Relaxed point defects in Ti4CN3 (R-3m)

Each is one defect in a periodic cell, named by the atoms that it adds and removes. Nearby atoms may have rearranged, and its site needn't be the most stable one. Unless it was free, the lattice is the bulk crystal's, which may come from another functional.

Mo in place of one Ti atom (C12MoN36Ti47), relaxed in r2SCAN:
96
Lattice="9.0236 5.2098 0 0 -10.4195 0 3.0079 -3.4732 -9.841" pbc="T T T"
C 4.512 -11.286 -9.838
C 3.012 -8.681 -9.838
C 9.024 -8.68 -9.838
C 10.532 -6.079 -9.838
C 3.012 -3.469 -9.839
C 6.019 -3.474 -9.838
C 9.025 -3.47 -9.837
C 7.525 -0.867 -9.837
C 10.529 -0.869 -9.838
Mo 6.018 -6.94 -8.71
Ti 3.009 -12.155 -8.618
Ti 4.51 -9.547 -8.607
Ti 7.527 -9.545 -8.611
Ti 9.025 -6.95 -8.609
Ti 3.011 -6.95 -8.611
Ti 4.519 -4.338 -8.61
Ti 7.515 -4.338 -8.609
Ti 10.529 -4.341 -8.616
Ti 6.018 -1.733 -8.617
Ti 9.027 -1.735 -8.618
Ti 10.532 0.87 -8.619
N 3.01 -10.418 -7.348
N 6.018 -10.409 -7.346
N 4.494 -7.826 -7.328
N 7.543 -7.826 -7.327
N 10.531 -7.814 -7.345
N 3.018 -5.213 -7.344
N 6.02 -5.184 -7.328
N 9.019 -5.212 -7.346
N 4.514 -2.602 -7.345
N 7.524 -2.602 -7.347
N 10.529 -2.603 -7.347
N 9.026 0 -7.345
Ti 2.991 -8.686 -6.116
Ti 6.019 -8.676 -6.127
Ti 4.525 -6.082 -6.133
Ti 7.521 -6.083 -6.129
Ti 10.531 -6.076 -6.132
Ti 3.015 -3.474 -6.132
Ti 6.02 -3.457 -6.12
Ti 9.022 -3.473 -6.128
Ti 4.511 -0.86 -6.132
Ti 7.516 -0.863 -6.129
Ti 10.53 -0.868 -6.131
Ti 9.044 1.724 -6.118
N 1.505 -9.551 -4.918
N 4.516 -9.55 -4.918
N 3.012 -6.944 -4.92
N 6.018 -6.944 -4.924
N 9.024 -6.944 -4.919
N 1.51 -4.339 -4.92
N 4.513 -4.341 -4.92
N 7.521 -4.341 -4.918
N 3.01 -1.737 -4.918
N 6.019 -1.734 -4.919
N 9.027 -1.735 -4.917
N 7.522 0.871 -4.919
Ti 3.011 -10.416 -3.716
Ti 1.509 -7.818 -3.705
Ti 4.521 -7.813 -3.711
Ti 7.512 -7.81 -3.711
Ti 2.999 -5.206 -3.715
Ti 6.017 -5.213 -3.719
Ti 9.034 -5.199 -3.712
Ti 1.501 -2.603 -3.711
Ti 4.519 -2.601 -3.711
Ti 7.524 -2.604 -3.706
Ti 6.022 -0.006 -3.71
Ti 9.027 0.004 -3.716
N 3.009 -8.676 -2.492
N 1.502 -6.076 -2.497
N 4.518 -6.076 -2.499
N 7.528 -6.08 -2.493
N 3.011 -3.471 -2.494
N 6.02 -3.475 -2.499
N 9.025 -3.471 -2.491
N 1.51 -0.863 -2.499
N 4.511 -0.863 -2.498
N 7.517 -0.87 -2.491
N 6.018 1.738 -2.491
N 9.026 1.733 -2.499
Ti 1.504 -9.549 -1.218
Ti 3.012 -6.926 -1.207
Ti 6.021 -6.947 -1.219
Ti 1.507 -4.343 -1.219
Ti 4.521 -4.343 -1.225
Ti 7.523 -4.342 -1.223
Ti 3.011 -1.733 -1.223
Ti 6.001 -1.744 -1.202
Ti 9.024 -1.737 -1.223
Ti 4.514 0.874 -1.224
Ti 7.52 0.87 -1.224
Ti 9.042 3.463 -1.207
C 3.01 -5.223 -0.016
C 1.492 -2.595 -0.018
C 4.529 -2.595 -0.018

Mo in place of one C atom (C11MoN36Ti48), relaxed in r2SCAN:
96
Lattice="9.0236 5.2098 0 0 -10.4195 0 3.0079 -3.4732 -9.841" pbc="T T T"
C 9.034 -8.681 -9.838
C 4.517 -6.134 -9.829
C 10.481 -6.047 -9.827
C 10.535 -0.86 -9.838
Mo 3.743 -3.042 -9.629
Ti 4.512 -9.557 -8.617
Ti 7.521 -9.568 -8.629
Ti 2.988 -6.984 -8.626
Ti 6.04 -7.035 -8.621
Ti 8.979 -6.947 -8.623
Ti 7.512 -4.34 -8.613
Ti 10.466 -4.275 -8.624
Ti 6.014 -1.739 -8.617
Ti 9.011 -1.726 -8.629
Ti 10.498 0.853 -8.577
Ti 2.772 -11.903 -8.359
Ti 4.614 -4.674 -8.366
N 6.009 -10.428 -7.351
N 4.466 -2.636 -7.357
N 7.505 -2.608 -7.355
N 9.023 0.003 -7.353
N 2.989 -10.311 -7.278
N 4.518 -7.836 -7.337
N 7.519 -7.833 -7.339
N 10.475 -7.801 -7.301
N 3.001 -5.259 -7.299
N 6.099 -5.278 -7.273
N 9.006 -5.195 -7.34
N 10.51 -2.595 -7.346
Ti 3.016 -8.674 -6.133
Ti 6.022 -8.709 -6.132
Ti 7.53 -6.073 -6.121
Ti 10.476 -6.056 -6.059
Ti 3.018 -3.465 -6.12
Ti 6.013 -3.463 -6.106
Ti 9.001 -3.459 -6.137
Ti 4.52 -0.869 -6.117
Ti 7.521 -0.873 -6.145
Ti 10.533 -0.872 -6.146
Ti 9.023 1.743 -6.13
Ti 4.513 -6.122 -6.05
N 4.54 -9.54 -4.933
N 6.042 -6.959 -4.911
N 9.009 -6.971 -4.915
N 3.016 -6.934 -4.92
N 4.514 -4.349 -4.906
N 7.506 -4.335 -4.927
N 10.522 -4.314 -4.932
N 3.008 -1.753 -4.928
N 6.018 -1.735 -4.923
N 9.003 -1.717 -4.936
N 7.52 0.862 -4.915
N 10.52 0.862 -4.915
Ti 3.078 -10.45 -3.79
Ti 1.503 -7.736 -3.794
Ti 8.991 -5.231 -3.766
Ti 4.527 -7.807 -3.699
Ti 7.523 -7.812 -3.704
Ti 3.012 -5.195 -3.708
Ti 6.026 -5.21 -3.7
Ti 1.514 -2.597 -3.701
Ti 4.503 -2.616 -3.714
Ti 7.525 -2.614 -3.711
Ti 6.012 -0.011 -3.72
Ti 9.007 -0.005 -3.703
N 3.104 -8.627 -2.586
N 9.005 -3.438 -2.588
N 1.523 -0.898 -2.584
N 1.495 -6.079 -2.505
N 4.515 -6.077 -2.491
N 7.526 -6.075 -2.49
N 3.009 -3.479 -2.489
N 6.02 -3.476 -2.486
N 4.505 -0.874 -2.504
N 7.511 -0.866 -2.499
N 6.021 1.732 -2.497
N 9.025 1.74 -2.488
Ti 1.589 -9.505 -1.736
Ti 7.492 -4.335 -1.251
Ti 9.012 3.443 -1.253
Ti 3.012 -6.939 -1.23
Ti 6.027 -6.938 -1.212
Ti 1.497 -4.353 -1.229
Ti 4.507 -4.358 -1.224
Ti 2.998 -1.749 -1.201
Ti 6.009 -1.736 -1.231
Ti 9.01 -1.74 -1.199
Ti 4.521 0.866 -1.227
Ti 7.503 0.872 -1.225
C 1.442 -7.88 -0.008
C 4.499 -7.823 -0.01
C 3.003 -5.243 -0.007
C 4.497 -2.613 -0.003
C 2.92 -0.02 -0.009
C 5.984 0.011 -0.008
C 9.009 -0.009 -0.005

Mo in place of one N atom (C12MoN35Ti48), relaxed in r2SCAN:
96
Lattice="9.0236 5.2098 0 0 -10.4195 0 3.0079 -3.4732 -9.841" pbc="T T T"
C 4.503 -11.261 -9.833
C 7.528 -11.259 -9.836
C 9.143 -8.75 -9.781
C 10.508 -6.101 -9.833
C 3.036 -3.48 -9.833
C 8.994 -3.48 -9.835
C 11.915 -3.54 -9.778
C 6.013 -3.339 -9.779
C 10.549 -0.888 -9.834
Ti 3.007 -12.155 -8.593
Ti 4.489 -9.551 -8.622
Ti 7.541 -9.554 -8.62
Ti 2.995 -6.971 -8.621
Ti 9.032 -6.963 -8.621
Ti 6.017 -6.949 -8.639
Ti 10.483 -4.365 -8.6
Ti 4.522 -4.32 -8.612
Ti 7.511 -4.322 -8.62
Ti 6.02 -1.681 -8.602
Ti 9.023 -1.737 -8.602
Ti 10.572 0.843 -8.594
N 4.513 -7.812 -7.36
N 7.52 -7.814 -7.361
N 6.016 -5.211 -7.361
N 3 -10.421 -7.344
N 6.014 -10.393 -7.348
N 10.538 -7.822 -7.344
N 3.033 -5.22 -7.347
N 9 -5.225 -7.348
N 4.508 -2.601 -7.344
N 7.517 -2.598 -7.344
N 10.522 -2.608 -7.344
N 9.031 -0.003 -7.344
Ti 6.019 -8.674 -6.151
Ti 4.513 -6.075 -6.151
Ti 7.5 -6.074 -6.152
Ti 3.006 -8.697 -6.145
Ti 10.519 -6.092 -6.142
Ti 3.01 -3.478 -6.099
Ti 6.005 -3.467 -6.146
Ti 9.018 -3.48 -6.141
Ti 4.511 -0.873 -6.143
Ti 7.529 -0.854 -6.142
Ti 10.545 -0.864 -6.144
Ti 9.036 1.739 -6.146
N 4.517 -9.542 -4.945
N 6.021 -6.957 -4.944
N 3.008 -6.946 -4.928
N 9.026 -6.95 -4.927
N 4.523 -4.346 -4.922
N 7.53 -4.34 -4.944
N 10.521 -4.332 -4.944
N 3.008 -1.725 -4.924
N 6.014 -1.735 -4.926
N 9.019 -1.747 -4.946
N 7.509 0.869 -4.945
N 10.519 0.861 -4.921
Ti 3.003 -10.379 -3.758
Ti 6.051 -5.23 -3.768
Ti 8.994 -0.015 -3.762
Ti 1.495 -7.795 -3.713
Ti 4.52 -7.79 -3.722
Ti 7.537 -7.831 -3.723
Ti 3.012 -5.22 -3.728
Ti 9.047 -5.218 -3.718
Ti 1.498 -2.604 -3.723
Ti 4.522 -2.598 -3.724
Ti 7.5 -2.621 -3.713
Ti 5.99 -0.002 -3.717
N 3.008 -8.647 -2.516
N 1.442 -6.134 -2.519
N 4.575 -6.133 -2.517
N 7.55 -6.095 -2.515
N 6.094 -3.499 -2.515
N 9.023 -3.474 -2.512
N 7.488 -0.886 -2.519
N 1.486 -0.787 -2.516
N 4.528 -0.786 -2.518
N 6.016 1.737 -2.512
N 8.945 1.711 -2.517
Mo 3.008 -3.475 -1.612
Ti 1.122 -4.563 -1.274
Ti 4.894 -4.563 -1.273
Ti 3.009 -1.297 -1.272
Ti 1.477 -9.459 -1.214
Ti 6.081 -7.017 -1.215
Ti 3.007 -6.911 -1.229
Ti 7.613 -4.363 -1.216
Ti 5.985 -1.753 -1.225
Ti 8.957 -1.802 -1.214
Ti 7.428 0.843 -1.216
Ti 4.538 0.959 -1.217
Ti 9.057 3.452 -1.228
C 3.008 -5.18 -0.083
C 1.53 -2.619 -0.082
C 4.486 -2.62 -0.082
